Relaxed structures from a DFT study of N on C's site at the C core of the Lomer edge dislocation in SiC (F-43m)

They can include metastable forms and reference structures, such as a clean host or a free molecule. Learned potentials proposed many of the starting structures, and made any amorphous part.

The defect in the dipole's cell (C279NSi280, net moment 1 μB), relaxed in r2SCAN:
560
Lattice="15.3561 -15.482 -1.5404 15.3562 15.482 1.5401 0 0 12.3218" pbc="T T T"
Si 15.311 -13.82 0
C 13.906 -12.652 0
C 16.964 -12.725 0
Si 15.75 -9.397 0
Si 18.83 -9.443 0.001
Si 12.74 -9.319 0
Si 9.728 -9.199 0
C 20.432 -8.354 0
C 14.276 -8.266 0
C 17.314 -8.305 0.001
C 8.187 -8.194 0.001
C 11.269 -8.21 0
Si 6.649 -5.158 0
Si 9.727 -5.158 0
Si 12.737 -5.07 0
Si 15.735 -4.988 0.001
Si 18.822 -4.949 0.001
Si 21.965 -4.884 0.001
Si 25.119 -4.883 0
C 8.188 -4.177 0
C 5.178 -4.058 0.001
C 11.198 -4.059 0
C 14.166 -3.907 0
C 17.217 -3.86 0.001
C 20.341 -3.79 0.001
C 26.746 -3.788 0
C 23.543 -3.691 0.001
Si 7.039 -1.037 0
Si 9.339 -1.037 0
Si 4.178 -0.676 0.001
Si 12.201 -0.676 0
Si 1.126 -0.582 0.001
Si 15.252 -0.583 0
Si 18.354 -0.518 0.001
Si 28.734 -0.516 0.001
Si 21.544 -0.369 0.003
Si 25.54 -0.367 0.003
C 15.065 -14.905 1.541
Si 14.076 -11.565 1.542
Si 17.125 -11.632 1.541
C 18.759 -10.561 1.541
C 15.663 -10.49 1.54
C 12.675 -10.376 1.54
Si 8.187 -7.178 1.541
Si 11.273 -7.185 1.54
Si 14.289 -7.195 1.541
Si 17.327 -7.192 1.541
Si 20.436 -7.203 1.541
Si 23.543 -7.207 1.54
C 6.64 -6.177 1.541
C 9.734 -6.177 1.54
C 12.777 -6.12 1.54
C 15.788 -6.083 1.541
C 18.868 -6.075 1.541
C 21.988 -6.036 1.541
Si 8.189 -3.172 1.541
Si 5.251 -3.014 1.541
Si 11.127 -3.014 1.541
Si 14.043 -2.82 1.541
Si 17.097 -2.757 1.541
Si 20.253 -2.666 1.541
Si 26.832 -2.667 1.54
Si 23.54 -2.538 1.541
C 6.772 -2.048 1.541
C 9.605 -2.048 1.54
C 3.929 -1.758 1.541
C 12.448 -1.758 1.54
C 15.468 -1.671 1.54
C 18.563 -1.611 1.541
C 28.527 -1.609 1.54
C 21.774 -1.476 1.541
C 25.314 -1.475 1.541
Si 6.236 1.436 1.541
Si 10.144 1.435 1.54
Si 3.047 1.598 1.541
Si 13.33 1.598 1.54
Si 16.419 1.661 1.54
Si 19.438 1.756 1.541
Si 27.646 1.757 1.541
Si 22.238 2.068 1.541
Si 24.845 2.07 1.541
C 8.186 2.409 1.54
C 4.778 2.655 1.541
C 11.598 2.656 1.539
C 14.767 2.758 1.539
C 17.825 2.83 1.54
C 20.722 3.051 1.541
C 26.363 3.051 1.54
N 23.543 3.297 1.541
Si 6.623 5.944 1.541
Si 9.752 5.944 1.54
Si 12.901 6.038 1.54
Si 15.98 6.084 1.54
Si 18.989 6.162 1.541
Si 22 6.283 1.541
C 8.187 7.11 1.54
C 11.298 7.13 1.54
C 14.417 7.178 1.54
C 17.454 7.217 1.54
C 20.461 7.272 1.541
Si 18.996 10.411 1.541
Si 12.908 10.533 1.54
Si 15.998 10.493 1.54
C 14.515 11.624 1.541
C 17.567 11.576 1.541
Si 15.317 -13.82 3.081
C 13.917 -12.652 3.081
C 16.969 -12.725 3.081
Si 15.75 -9.397 3.081
Si 18.83 -9.443 3.081
Si 12.74 -9.32 3.081
Si 9.725 -9.213 3.08
C 20.432 -8.354 3.081
C 14.276 -8.266 3.08
C 17.314 -8.305 3.081
C 8.187 -8.202 3.077
C 11.265 -8.217 3.075
Si 6.649 -5.16 3.081
Si 9.727 -5.159 3.081
Si 12.736 -5.071 3.081
Si 15.734 -4.988 3.081
Si 18.822 -4.95 3.081
Si 21.965 -4.884 3.081
Si 25.119 -4.883 3.081
C 8.188 -4.178 3.081
C 5.178 -4.059 3.081
C 11.198 -4.059 3.081
C 14.166 -3.908 3.081
C 17.217 -3.86 3.081
C 20.341 -3.79 3.081
C 26.746 -3.788 3.08
C 23.543 -3.691 3.081
Si 7.039 -1.038 3.081
Si 9.339 -1.038 3.081
Si 4.178 -0.676 3.081
Si 12.201 -0.676 3.081
Si 1.126 -0.583 3.081
Si 15.252 -0.583 3.081
Si 18.354 -0.518 3.081
Si 28.734 -0.516 3.08
Si 21.544 -0.369 3.079
Si 25.54 -0.367 3.079
C 5.897 0.377 3.081
C 10.481 0.377 3.08
C 2.798 0.515 3.081
C 13.58 0.515 3.08
C 16.668 0.577 3.08
C 19.764 0.676 3.08
C 27.324 0.677 3.08
C 22.725 1.088 3.07
C 24.361 1.088 3.069
Si 8.188 3.579 3.08
Si 4.908 3.762 3.081
Si 11.468 3.762 3.08
Si 14.606 3.85 3.08
Si 17.653 3.916 3.081
Si 20.599 4.095 3.087
Si 26.486 4.097 3.086
Si 23.542 4.288 3.092
C 6.595 4.783 3.081
C 9.778 4.782 3.08
C 12.971 4.922 3.08
C 16.067 4.993 3.08
C 19.054 5.106 3.08
C 22.021 5.249 3.064
C 25.064 5.249 3.063
Si 11.294 8.279 3.08
Si 14.404 8.29 3.08
Si 17.442 8.286 3.081
Si 20.458 8.297 3.081
C 9.742 9.447 3.081
C 12.863 9.409 3.08
C 15.943 9.4 3.08
C 18.954 9.363 3.081
Si 14.635 12.724 3.081
Si 17.691 12.661 3.081
C 16.266 13.813 3.081
C 15.068 -14.905 4.621
Si 14.078 -11.564 4.622
Si 17.126 -11.631 4.621
C 18.76 -10.561 4.621
C 15.665 -10.49 4.621
C 12.678 -10.375 4.621
Si 8.187 -7.185 4.621
Si 11.271 -7.19 4.62
Si 14.289 -7.196 4.621
Si 17.327 -7.191 4.621
Si 20.436 -7.202 4.621
Si 23.543 -7.207 4.621
C 6.641 -6.18 4.62
C 9.733 -6.181 4.62
C 12.776 -6.123 4.619
C 15.788 -6.083 4.621
C 18.868 -6.075 4.621
C 21.989 -6.036 4.621
Si 8.189 -3.173 4.622
Si 5.251 -3.015 4.622
Si 11.127 -3.015 4.621
Si 14.043 -2.821 4.621
Si 17.097 -2.757 4.621
Si 20.254 -2.664 4.62
Si 26.831 -2.664 4.619
Si 23.54 -2.536 4.62
C 6.772 -2.049 4.621
C 9.605 -2.049 4.621
C 3.93 -1.758 4.621
C 12.448 -1.759 4.621
C 15.467 -1.671 4.621
C 18.563 -1.611 4.621
C 28.527 -1.609 4.62
C 21.776 -1.473 4.619
C 25.313 -1.472 4.619
Si 6.237 1.436 4.621
Si 10.143 1.435 4.62
Si 3.05 1.598 4.621
Si 13.327 1.598 4.62
Si 16.413 1.661 4.621
Si 19.429 1.756 4.624
Si 27.655 1.758 4.624
Si 22.245 2.082 4.627
Si 24.839 2.083 4.627
C 8.186 2.409 4.621
C 4.78 2.655 4.621
C 11.596 2.656 4.62
C 14.763 2.758 4.62
C 17.814 2.83 4.621
C 20.698 3.047 4.622
C 26.388 3.047 4.622
C 23.543 3.314 4.608
Si 6.623 5.944 4.621
Si 9.752 5.944 4.62
Si 12.901 6.039 4.62
Si 15.98 6.084 4.621
Si 18.989 6.161 4.622
Si 22.004 6.269 4.62
C 8.187 7.111 4.621
C 11.298 7.13 4.62
C 14.416 7.178 4.62
C 17.454 7.217 4.62
C 20.465 7.266 4.615
Si 18.996 10.41 4.621
Si 12.908 10.533 4.621
Si 15.998 10.493 4.621
C 14.515 11.624 4.621
C 17.567 11.575 4.621
Si 15.318 -13.82 6.161
C 13.918 -12.652 6.161
C 16.97 -12.725 6.161
Si 15.751 -9.396 6.161
Si 18.831 -9.442 6.162
Si 12.741 -9.319 6.161
Si 9.729 -9.21 6.161
C 20.433 -8.353 6.161
C 14.277 -8.265 6.161
C 17.315 -8.305 6.162
C 8.187 -8.2 6.161
C 11.269 -8.212 6.161
Si 6.649 -5.163 6.161
Si 9.727 -5.163 6.161
Si 12.735 -5.073 6.161
Si 15.734 -4.989 6.161
Si 18.823 -4.949 6.161
Si 21.966 -4.883 6.161
Si 25.119 -4.882 6.161
C 8.188 -4.179 6.161
C 5.179 -4.061 6.161
C 11.197 -4.061 6.161
C 14.164 -3.909 6.161
C 17.217 -3.86 6.161
C 20.341 -3.789 6.161
C 26.746 -3.787 6.16
C 23.543 -3.69 6.161
Si 7.039 -1.038 6.161
Si 9.339 -1.038 6.161
Si 4.179 -0.676 6.161
Si 12.2 -0.676 6.161
Si 1.127 -0.583 6.161
Si 15.251 -0.583 6.161
Si 18.353 -0.518 6.162
Si 28.735 -0.516 6.162
Si 21.545 -0.369 6.163
Si 25.539 -0.368 6.162
C 5.897 0.377 6.161
C 10.48 0.377 6.161
C 2.799 0.515 6.162
C 13.578 0.515 6.16
C 16.665 0.576 6.161
C 19.76 0.674 6.161
C 27.328 0.675 6.161
C 22.724 1.068 6.159
C 24.362 1.069 6.159
Si 8.188 3.579 6.161
Si 4.909 3.762 6.162
Si 11.467 3.763 6.16
Si 14.604 3.851 6.161
Si 17.651 3.917 6.161
Si 20.601 4.098 6.164
Si 26.483 4.099 6.164
Si 23.542 4.286 6.161
C 6.596 4.783 6.161
C 9.778 4.783 6.161
C 12.97 4.922 6.16
C 16.065 4.994 6.16
C 19.051 5.107 6.161
C 22.012 5.263 6.159
C 25.073 5.263 6.159
Si 11.294 8.279 6.161
Si 14.404 8.29 6.16
Si 17.442 8.286 6.161
Si 20.46 8.291 6.16
C 9.742 9.447 6.161
C 12.863 9.409 6.161
C 15.943 9.4 6.161
C 18.956 9.36 6.16
Si 14.635 12.724 6.161
Si 17.691 12.661 6.161
C 16.267 13.812 6.161
C 15.068 -14.905 7.701
Si 14.078 -11.564 7.701
Si 17.126 -11.631 7.701
C 18.76 -10.561 7.702
C 15.665 -10.49 7.702
C 12.678 -10.375 7.701
Si 8.187 -7.185 7.702
Si 11.271 -7.19 7.703
Si 14.289 -7.195 7.702
Si 17.327 -7.191 7.702
Si 20.436 -7.202 7.702
Si 23.543 -7.206 7.701
C 6.641 -6.18 7.703
C 9.733 -6.181 7.703
C 12.776 -6.123 7.703
C 15.788 -6.083 7.702
C 18.869 -6.074 7.702
C 21.989 -6.035 7.702
Si 8.189 -3.173 7.701
Si 5.251 -3.016 7.701
Si 11.126 -3.015 7.701
Si 14.042 -2.821 7.701
Si 17.096 -2.757 7.702
Si 20.254 -2.665 7.702
Si 26.832 -2.666 7.701
Si 23.54 -2.536 7.702
C 6.773 -2.049 7.701
C 9.605 -2.049 7.701
C 3.93 -1.759 7.701
C 12.447 -1.759 7.701
C 15.467 -1.671 7.701
C 18.562 -1.612 7.702
C 28.528 -1.61 7.701
C 21.773 -1.478 7.702
C 25.315 -1.477 7.702
Si 6.237 1.437 7.701
Si 10.143 1.435 7.701
Si 3.051 1.599 7.702
Si 13.327 1.598 7.7
Si 16.413 1.661 7.701
Si 19.43 1.757 7.701
Si 27.654 1.758 7.701
Si 22.249 2.083 7.702
Si 24.835 2.084 7.702
C 8.186 2.409 7.701
C 4.78 2.655 7.702
C 11.596 2.656 7.7
C 14.762 2.758 7.7
C 17.813 2.83 7.701
C 20.699 3.046 7.702
C 26.387 3.047 7.701
C 23.543 3.318 7.702
Si 6.623 5.945 7.702
Si 9.752 5.944 7.701
Si 12.9 6.039 7.701
Si 15.979 6.085 7.701
Si 18.988 6.162 7.701
Si 22 6.272 7.702
C 8.187 7.111 7.701
C 11.298 7.13 7.701
C 14.415 7.179 7.701
C 17.453 7.217 7.701
C 20.461 7.27 7.702
Si 18.997 10.408 7.701
Si 12.908 10.534 7.701
Si 15.998 10.493 7.701
C 14.516 11.624 7.701
C 17.568 11.574 7.701
Si 15.317 -13.82 9.241
C 13.917 -12.652 9.241
C 16.969 -12.725 9.242
Si 15.75 -9.397 9.242
Si 18.83 -9.442 9.242
Si 12.74 -9.32 9.241
Si 9.725 -9.213 9.243
C 20.432 -8.353 9.242
C 14.276 -8.266 9.242
C 17.314 -8.305 9.242
C 8.187 -8.202 9.246
C 11.265 -8.217 9.248
Si 6.649 -5.16 9.241
Si 9.727 -5.159 9.241
Si 12.736 -5.071 9.242
Si 15.734 -4.988 9.242
Si 18.823 -4.949 9.243
Si 21.966 -4.883 9.242
Si 25.119 -4.882 9.242
C 8.188 -4.178 9.242
C 5.178 -4.059 9.242
C 11.197 -4.059 9.241
C 14.166 -3.908 9.242
C 17.217 -3.86 9.242
C 20.342 -3.788 9.243
C 26.746 -3.787 9.242
C 23.543 -3.69 9.243
Si 7.039 -1.038 9.241
Si 9.339 -1.038 9.241
Si 4.179 -0.676 9.242
Si 12.2 -0.676 9.241
Si 1.127 -0.583 9.242
Si 15.251 -0.583 9.241
Si 18.353 -0.518 9.241
Si 28.735 -0.516 9.241
Si 21.545 -0.369 9.241
Si 25.539 -0.368 9.241
C 5.897 0.377 9.242
C 10.48 0.376 9.241
C 2.799 0.515 9.242
C 13.578 0.515 9.241
C 16.665 0.576 9.241
C 19.76 0.674 9.241
C 27.328 0.675 9.242
C 22.724 1.068 9.244
C 24.362 1.069 9.244
Si 8.188 3.579 9.241
Si 4.909 3.762 9.242
Si 11.467 3.763 9.241
Si 14.604 3.851 9.24
Si 17.651 3.917 9.24
Si 20.601 4.098 9.239
Si 26.483 4.099 9.239
Si 23.542 4.286 9.242
C 6.596 4.783 9.242
C 9.778 4.783 9.241
C 12.97 4.922 9.241
C 16.065 4.994 9.241
C 19.051 5.107 9.242
C 22.012 5.263 9.245
C 25.073 5.263 9.244
Si 11.294 8.28 9.241
Si 14.403 8.291 9.241
Si 17.442 8.286 9.242
Si 20.46 8.291 9.243
C 9.742 9.448 9.242
C 12.862 9.41 9.241
C 15.943 9.4 9.242
C 18.955 9.36 9.243
Si 14.636 12.724 9.241
Si 17.692 12.661 9.241
C 16.267 13.812 9.241
C 15.065 -14.905 10.782
Si 14.076 -11.565 10.781
Si 17.125 -11.632 10.782
C 18.759 -10.561 10.782
C 15.663 -10.49 10.782
C 12.675 -10.376 10.783
Si 8.187 -7.178 10.782
Si 11.273 -7.185 10.782
Si 14.289 -7.195 10.782
Si 17.327 -7.191 10.782
Si 20.436 -7.202 10.782
Si 23.543 -7.207 10.782
C 6.64 -6.177 10.782
C 9.734 -6.177 10.782
C 12.777 -6.12 10.782
C 15.788 -6.083 10.782
C 18.868 -6.075 10.782
C 21.988 -6.036 10.782
Si 8.189 -3.172 10.782
Si 5.251 -3.015 10.782
Si 11.127 -3.014 10.782
Si 14.043 -2.82 10.782
Si 17.097 -2.757 10.782
Si 20.254 -2.664 10.784
Si 26.831 -2.664 10.783
Si 23.54 -2.536 10.783
C 6.772 -2.048 10.782
C 9.605 -2.049 10.782
C 3.93 -1.758 10.782
C 12.448 -1.758 10.781
C 15.468 -1.67 10.782
C 18.563 -1.611 10.783
C 28.527 -1.609 10.782
C 21.776 -1.473 10.785
C 25.313 -1.472 10.785
Si 6.237 1.436 10.782
Si 10.143 1.435 10.781
Si 3.05 1.598 10.782
Si 13.327 1.598 10.781
Si 16.413 1.661 10.781
Si 19.429 1.756 10.779
Si 27.655 1.757 10.779
Si 22.245 2.082 10.776
Si 24.839 2.083 10.776
C 8.186 2.409 10.782
C 4.78 2.655 10.782
C 11.596 2.656 10.781
C 14.763 2.758 10.781
C 17.814 2.83 10.781
C 20.698 3.047 10.781
C 26.388 3.047 10.781
C 23.543 3.314 10.796
Si 6.623 5.945 10.782
Si 9.752 5.944 10.781
Si 12.9 6.039 10.781
Si 15.98 6.084 10.781
Si 18.989 6.161 10.781
Si 22.004 6.268 10.784
C 8.187 7.111 10.782
C 11.298 7.13 10.781
C 14.416 7.179 10.781
C 17.454 7.217 10.782
C 20.464 7.266 10.788
Si 18.996 10.411 10.782
Si 12.908 10.534 10.782
Si 15.998 10.493 10.782
C 14.515 11.624 10.782
C 17.567 11.576 10.782
C 5.896 0.377 12.322
C 10.481 0.377 12.322
C 2.797 0.515 12.323
C 13.58 0.516 12.321
C 16.668 0.577 12.322
C 19.764 0.676 12.322
C 27.324 0.677 12.323
C 22.725 1.087 12.334
C 24.361 1.088 12.334
Si 8.188 3.579 12.322
Si 4.908 3.762 12.322
Si 11.468 3.762 12.321
Si 14.606 3.85 12.321
Si 17.653 3.916 12.32
Si 20.599 4.095 12.317
Si 26.486 4.097 12.316
Si 23.542 4.288 12.311
C 6.595 4.783 12.322
C 9.778 4.782 12.321
C 12.971 4.922 12.321
C 16.067 4.993 12.321
C 19.054 5.106 12.323
C 22.021 5.249 12.34
C 25.064 5.249 12.34
Si 11.294 8.279 12.322
Si 14.404 8.29 12.322
Si 17.442 8.286 12.322
Si 20.458 8.297 12.322
C 9.742 9.447 12.322
C 12.863 9.409 12.322
C 15.943 9.4 12.322
C 18.954 9.363 12.322
Si 14.635 12.725 12.322
Si 17.691 12.662 12.322
C 16.266 13.813 12.322
